Relaxed structures from a DFT study of interstitial H near the interface of amorphous SiO2 on amorphous InGaZnO4 (model 2)

They can include metastable forms and reference structures, such as a clean host or a free molecule. Learned potentials proposed many of the starting structures, and made any amorphous part.

A periodic cell (Ga40HIn40O300Si70Zn40, charge -1), relaxed in HSE06:
491
Lattice="11 11 0 -11 11 0 0 0 26.7144" pbc="T T T"
In -2.663 5.688 0.041
In -2.675 16.698 0.036
In 0.015 9.038 0.083
O 3.515 9.046 0.127
O -7.454 9.065 0.115
O -4.054 12.394 0.124
O 6.943 12.402 0.141
In 0.017 20.035 0.065
Zn -1.994 12.146 0.221
Zn 8.992 12.119 0.216
O -3.775 3.901 0.521
O -3.774 14.892 0.506
Zn -0.315 3.494 0.601
Zn -0.321 14.516 0.633
O -4.278 6.872 0.726
O 6.76 6.914 0.748
O 6.982 9.528 0.807
O -4.176 9.44 0.901
Zn -5.125 11.095 0.943
Zn 5.874 11.066 0.945
O -1.246 10.55 0.981
O 9.796 10.555 0.974
Ga -8.451 10.542 1.098
Ga 2.552 10.515 1.115
Zn 2.686 7.537 1.248
Zn 2.703 18.577 1.228
O -1.21 7.855 1.348
O -1.168 18.861 1.345
O -1.517 2.388 1.732
Zn 2.298 2.613 1.725
O 3.939 6.181 1.709
Zn 2.314 13.567 1.745
O 4.001 17.261 1.704
O 1.471 9.156 1.815
O -6.77 11.027 1.801
O 4.229 11.029 1.798
O -1.531 13.397 1.753
O 1.492 20.183 1.806
O 0.933 4.089 2.009
O 0.966 15.078 2.034
O -1.936 16.329 2.032
O -1.962 5.341 2.054
O 1.62 11.845 2.148
O -9.372 11.875 2.131
Zn -0.275 6.498 2.301
In -2.475 9.241 2.262
In 8.57 9.25 2.282
Zn -0.238 17.512 2.306
Zn -0.438 0.769 2.431
Zn -0.452 11.768 2.438
H 5.227 8.636 2.474
In -3.087 3.449 2.59
In -5.25 6.675 2.596
In 5.671 6.898 2.596
In -3.122 14.484 2.588
O 1.544 17.84 2.924
O 1.472 6.824 2.974
O 3.515 14.346 2.957
O -7.596 14.319 3.072
In 2.883 16.267 3.201
In 2.887 5.294 3.256
O -3.535 7.671 3.446
Ga 4.61 10.123 3.429
O -4.412 13.068 3.389
O 6.62 13.072 3.4
O 7.639 7.717 3.504
Ga -6.445 10.283 3.486
O -2.087 10.841 3.519
O 8.98 10.87 3.522
O -4.226 5.098 3.648
O -4.255 16.192 3.605
Ga 1.652 19.592 3.63
Ga 1.529 8.579 3.663
O -7.45 8.767 3.726
Ga -2.504 6.008 3.808
O -4.651 10.228 3.771
O 6.407 10.264 3.832
Ga -2.488 17.041 3.763
In 0.111 3.645 3.85
In 0.078 14.639 3.85
O 3.334 8.884 3.958
Zn -6.207 13.431 4.036
Zn 4.785 13.352 3.997
O 0.189 1.671 4.247
Zn -9.079 11.833 4.216
Zn 1.931 11.768 4.236
O 0.186 12.656 4.231
O -1.829 4.066 4.381
O -0.946 6.722 4.428
Ga -3.64 11.701 4.393
Ga 7.389 11.722 4.415
O -1.868 15.044 4.361
O 4.453 17.276 4.424
O -0.839 17.608 4.377
O 4.405 6.328 4.464
O -7.155 11.641 4.507
O 3.886 11.58 4.452
O 0.795 10 4.626
O 0.937 21.015 4.608
O 1.538 4.671 5.121
Zn -4.125 8.711 5.113
Zn 6.926 8.731 5.111
Zn -0.917 11.125 5.141
O 1.567 15.653 5.084
Zn 10.099 11.124 5.151
Ga 5.744 16.146 5.321
Ga -5.247 16.213 5.282
Ga -7.273 7.732 5.461
Ga 3.657 7.783 5.514
O 1.8 18.795 5.543
O 1.692 7.777 5.613
O -2.395 12.348 5.638
O -6.418 14.717 5.592
O 4.574 14.663 5.561
O 8.632 12.365 5.654
O -5.974 9.036 5.978
O 5.065 9.034 5.989
Ga 2.791 3.663 6.15
In 0.215 6.35 6.134
O -4.364 6.733 6.138
O 6.643 6.754 6.145
O -2.72 9.586 6.127
O 8.357 9.603 6.122
Ga 2.792 14.622 6.122
In 0.281 17.342 6.102
O -4.862 12.005 6.258
O 6.167 11.994 6.287
O -8.593 12.849 6.335
O 2.37 12.816 6.274
In -1.981 3.261 6.396
O -3.954 4.235 6.415
In -1.999 14.255 6.372
O -3.947 15.254 6.38
Ga 1.055 9.488 6.476
In -6.716 11.112 6.531
In 4.314 11.065 6.474
Ga 1.107 20.502 6.457
O -10.976 11.003 6.914
O -0.016 10.998 6.938
O 3.955 17.708 7.046
O -1.466 5.322 7.121
O 3.917 6.773 7.087
O -1.448 16.325 7.091
O 2.688 9.881 7.241
Zn -4.864 13.743 7.248
Ga -3.282 5.803 7.332
O -8.3 9.901 7.277
Zn -3.177 11.403 7.274
Zn 7.849 11.392 7.28
Zn 6.158 13.7 7.283
Ga -3.262 16.809 7.31
Ga 0.901 1.524 7.408
O -0.13 3.038 7.39
Ga 0.886 12.515 7.387
O -0.14 14.034 7.353
Zn -5.445 7.765 7.493
Zn 5.566 7.773 7.491
O -0.17 8.357 7.497
O -0.11 19.348 7.452
Ga -1.981 8.855 7.599
Ga -1.93 19.852 7.591
O 2.817 4.163 7.908
O 2.832 15.125 7.88
O -2.963 13.296 8.121
O 8.06 13.289 8.14
O 1.028 6.115 8.213
O 1.057 17.099 8.166
O -2.773 18.407 8.344
Ga 2.933 5.994 8.388
O -2.817 7.408 8.363
Ga 2.958 16.954 8.36
Zn -0.073 4.537 8.626
O -6.596 11.626 8.614
O 4.391 11.62 8.581
Zn -0.095 15.543 8.578
O -2.66 10.14 8.802
O 8.369 10.126 8.8
Zn -7.684 13.539 8.879
Zn 3.321 13.506 8.862
O -5.603 14.096 9
O 5.406 14.071 9.02
O -3.836 5.265 9.079
O -5.593 8.735 9.075
O 5.416 8.742 9.079
In 3.54 9.707 9.147
O -9.364 12.488 9.1
O 1.625 12.487 9.077
O -3.832 16.283 9.057
Ga 0.621 7.833 9.246
In -7.456 9.713 9.179
Ga 0.649 18.825 9.226
O 2.534 7.767 9.58
O 2.55 18.751 9.557
Ga -2.405 2.71 9.819
O 4.139 5.777 9.832
Ga -2.326 6.199 9.831
Ga -2.411 13.71 9.799
O 4.137 16.754 9.823
Ga -2.311 17.202 9.813
Ga -5.366 15.682 9.909
Ga 5.631 15.657 9.927
Zn -1.194 10.591 10.029
Zn 9.82 10.588 10.033
O -1.525 4.403 10.148
O 0.461 9.581 10.074
O -1.524 15.401 10.123
O 0.475 20.576 10.055
O -1.055 1.52 10.215
O -1.062 12.524 10.192
O -0.689 18.081 10.236
O -0.717 7.091 10.259
In -3.976 8.986 10.292
In 7.037 8.989 10.288
In 5.266 12.343 10.394
In -5.71 12.376 10.396
Ga 0.678 1.998 10.55
Ga 0.672 13 10.53
O 3.693 13.637 10.849
O 1.036 3.793 10.919
O -7.294 13.656 10.859
O 1.036 14.79 10.912
O 3.471 10.556 11.045
O -7.546 10.554 11.066
O -3.655 13.166 11.096
O 7.348 13.168 11.108
Ga 3.658 18.077 11.141
Ga 3.666 7.09 11.152
O -3.163 7.154 11.188
O -3.144 18.155 11.176
O -4.925 10.655 11.292
O 6.09 10.652 11.303
O -2.303 9.749 11.535
O 8.71 9.751 11.535
Ga 2.743 3.905 11.692
In -9.457 10.099 11.749
In 1.558 10.11 11.743
Ga 2.741 14.892 11.684
O -5.075 15.766 11.738
O 5.906 15.758 11.756
Zn -0.434 4.689 11.922
O -5.75 7.861 11.896
O 5.266 7.865 11.896
Zn -0.433 15.68 11.907
O 0.913 1.093 12.122
O 0.906 12.097 12.104
In -1.365 18.957 12.242
O 2.975 5.679 12.26
In -1.372 7.961 12.25
O 2.683 8.267 12.305
O 2.974 16.667 12.254
O 2.664 19.25 12.287
In -3.392 11.412 12.429
In 7.63 11.424 12.425
In -6.637 9.641 12.748
In 4.381 9.649 12.738
Zn -4.09 14.401 12.669
Zn 6.903 14.396 12.68
In -4.345 6.434 12.772
O -0.26 17.312 12.842
In -4.335 17.436 12.764
O -0.256 6.321 12.853
Zn 1.43 7.059 13.192
Zn 1.432 18.032 13.18
O 0.286 9.061 13.308
O 0.277 20.062 13.305
O 2.617 3.417 13.466
O -4.814 12.836 13.488
O 6.197 12.823 13.499
O 2.631 14.403 13.459
O -0.671 3.454 13.624
O -2.939 4.719 13.572
O -0.661 14.446 13.616
O -2.926 15.719 13.559
O -2.865 7.578 13.839
O -8.576 10.468 13.805
O 2.415 10.502 13.795
O -2.858 18.579 13.833
In 0.955 2.119 13.889
O -2.072 11.659 13.88
O 8.947 11.672 13.881
In 0.967 13.107 13.881
O -5.434 10.478 14.17
O 5.559 10.468 14.186
In 3.458 5.097 14.275
In 3.464 16.084 14.269
O -5.727 6.213 14.429
O 5.278 6.213 14.424
Si 1.121 9.859 14.482
Si 1.118 20.844 14.485
Si -1.836 4.075 14.594
Si -1.826 15.071 14.583
Si -5.397 11.985 14.744
Si 5.61 11.975 14.755
O -10.847 11.053 15.012
O 0.144 11.059 15.005
O 2.164 6.51 15.088
O 2.163 17.493 15.079
Si -1.492 10.943 15.164
Si 9.517 10.948 15.166
O -6.841 12.546 15.228
O 4.169 12.546 15.239
Si -2.85 8.081 15.373
O -2.01 9.443 15.38
O 8.985 9.453 15.373
O -2.686 13.993 15.441
Si -2.839 19.081 15.367
O -2.689 2.997 15.458
O -6.984 8.223 15.628
O 4.029 8.228 15.629
O 1.636 2.45 15.737
Si -5.71 7.231 15.722
Si 5.298 7.229 15.719
O 1.643 13.446 15.731
O -1.144 4.986 15.769
O -4.414 8.149 15.815
O 6.6 8.138 15.819
O 1.443 8.924 15.753
O -1.14 15.979 15.762
O 1.423 19.898 15.753
O -4.413 12.127 16.039
O 6.596 12.113 16.048
Si 2.509 18.755 16.049
Si 2.521 7.773 16.053
Si -7.838 13.413 16.13
Si 3.167 13.412 16.135
O 3.863 3.989 16.16
O 3.866 14.989 16.164
O -2.186 7.177 16.514
O -1.834 11.742 16.515
O 9.177 11.748 16.519
Si -3.026 12.823 16.49
Si 7.977 12.82 16.502
O -2.156 18.183 16.502
O -5.911 6.217 16.969
O 5.09 6.214 16.964
Si -1.606 5.801 17.091
Si -1.602 16.797 17.082
Si 4.65 4.736 17.426
Si 4.654 15.736 17.43
O 2.544 7.508 17.63
O 2.534 18.486 17.625
O -7.822 12.948 17.664
O 3.18 12.95 17.67
O -5.08 14.879 17.831
O 5.93 14.884 17.831
O -2.733 5.014 17.939
O -2.75 16.023 17.916
O -3.05 13.384 18.002
O 7.947 13.377 18.016
O -0.445 6.17 18.156
O -0.445 17.147 18.156
O 0.766 0.777 18.408
O 0.775 11.774 18.416
Si -3.606 3.795 18.519
Si -3.61 14.799 18.506
O 3.652 4.82 18.663
O 3.659 15.813 18.67
Si -8.962 12.76 18.782
Si 2.044 12.76 18.792
Si 2.582 7.908 19.193
Si 2.575 18.897 19.185
O -1.108 20.765 19.245
O 1.423 3.171 19.266
O -1.099 9.769 19.258
O 1.424 14.169 19.276
O -8.011 9.435 19.426
O 3.001 9.442 19.445
Si -0.116 11.045 19.569
Si 10.874 11.041 19.558
Si -0.136 6.539 19.709
Si -0.14 17.526 19.707
O 1.139 7.518 19.776
O 1.136 18.505 19.774
O 3.654 7.036 20.007
O -8.083 12.057 19.95
O 2.925 12.063 19.961
O 3.654 18.035 20.002
O -3.669 3.829 20.124
O -3.664 14.827 20.111
Si 3.806 5.448 20.155
Si 3.804 16.447 20.16
O -1.061 1.12 20.344
O -1.05 12.127 20.35
O -1.293 7.423 20.435
O -1.3 18.417 20.419
O 0.138 5.136 20.489
Si -8.422 10.583 20.503
Si 2.587 10.59 20.52
O 0.132 16.128 20.497
Si -1.682 8.987 20.6
O -10.017 10.5 20.62
O 0.991 10.506 20.633
Si -1.689 19.98 20.587
Si 1.272 3.984 20.657
Si 1.27 14.981 20.667
O -5.738 16.243 20.74
O 5.256 16.245 20.756
O 7.723 9.044 20.948
O 2.66 4.738 21.032
O -3.271 9.052 20.956
O 2.656 15.743 21.037
Si -4.505 15.429 21.357
Si 6.491 15.433 21.371
O 0.995 2.866 21.785
O -1.152 9.977 21.828
O 9.847 9.966 21.816
Si -1.58 11.587 21.791
Si 9.417 11.575 21.787
O 1.004 13.863 21.799
O -7.769 10.439 21.941
O -3.199 11.532 21.892
O 7.799 11.517 21.901
O 3.236 10.449 21.959
O -3.623 5.456 22.212
Si -3.72 10.006 22.221
Si 7.28 9.989 22.223
O -5.134 14.241 22.244
O -3.612 16.444 22.196
O -5.309 9.869 22.304
O 5.691 9.857 22.317
O 5.869 14.242 22.258
O -0.943 1.509 22.929
O -0.944 12.517 22.937
Si -6.572 10.587 22.99
Si 4.434 10.583 23.01
Si 0.469 2.268 23.182
Si 0.475 13.264 23.195
O -6.13 12.091 23.343
O -2.155 18.366 23.33
O -1.361 5.002 23.387
O -2.188 7.4 23.353
O 4.887 12.085 23.362
O -1.356 15.963 23.388
Si -2.73 5.873 23.489
Si -2.72 16.846 23.48
Si -5.7 13.614 23.6
Si 5.305 13.612 23.614
O -3.12 9.726 23.708
O 7.891 9.689 23.7
O -9.608 12.226 24.024
O 1.384 12.212 24.041
O 0.468 3.488 24.22
O -7.051 14.343 24.169
O 3.948 14.336 24.176
O 0.488 14.479 24.238
O 0.955 6.008 24.285
O -7.077 9.889 24.339
O 0.947 17 24.29
Si -2.11 8.645 24.387
O 3.927 9.885 24.358
Si -2.084 19.611 24.363
Si -0.215 4.906 24.495
Si -0.216 15.89 24.504
O -4.553 13.781 24.737
O 3.254 7.336 24.801
O 6.452 13.792 24.75
O 3.236 18.342 24.785
O -0.656 20.121 24.831
O -3.465 5.61 24.87
O -0.675 9.132 24.855
O -3.463 16.582 24.853
Si 2.08 6.378 25.39
Si -6.977 8.648 25.356
Si 4.033 8.646 25.38
Si 2.077 17.374 25.386
O -5.397 8.307 25.45
O 5.619 8.338 25.488
Si 1.206 1.277 25.651
Si 3.462 3.518 25.699
Si 1.204 12.274 25.669
Si 3.462 14.514 25.707
O -2.791 19.08 25.748
O -2.824 8.144 25.781
O 2.776 4.959 25.887
O 2.783 15.962 25.895
O -0.789 4.913 26.03
O -0.791 15.908 26.035
O -0.219 1.827 26.169
O 2.366 2.383 26.244
O -9.441 10.823 26.249
O -0.215 12.837 26.194
O 1.542 10.82 26.273
O 2.371 13.376 26.252
Si -4.652 13.854 26.358
Si 6.349 13.857 26.372
Si -4.24 8.218 26.542
Si 6.815 8.244 26.543
O 1.327 7.145 26.59
O -6.251 14.147 26.65
O 1.342 18.149 26.591
O 4.753 14.16 26.656
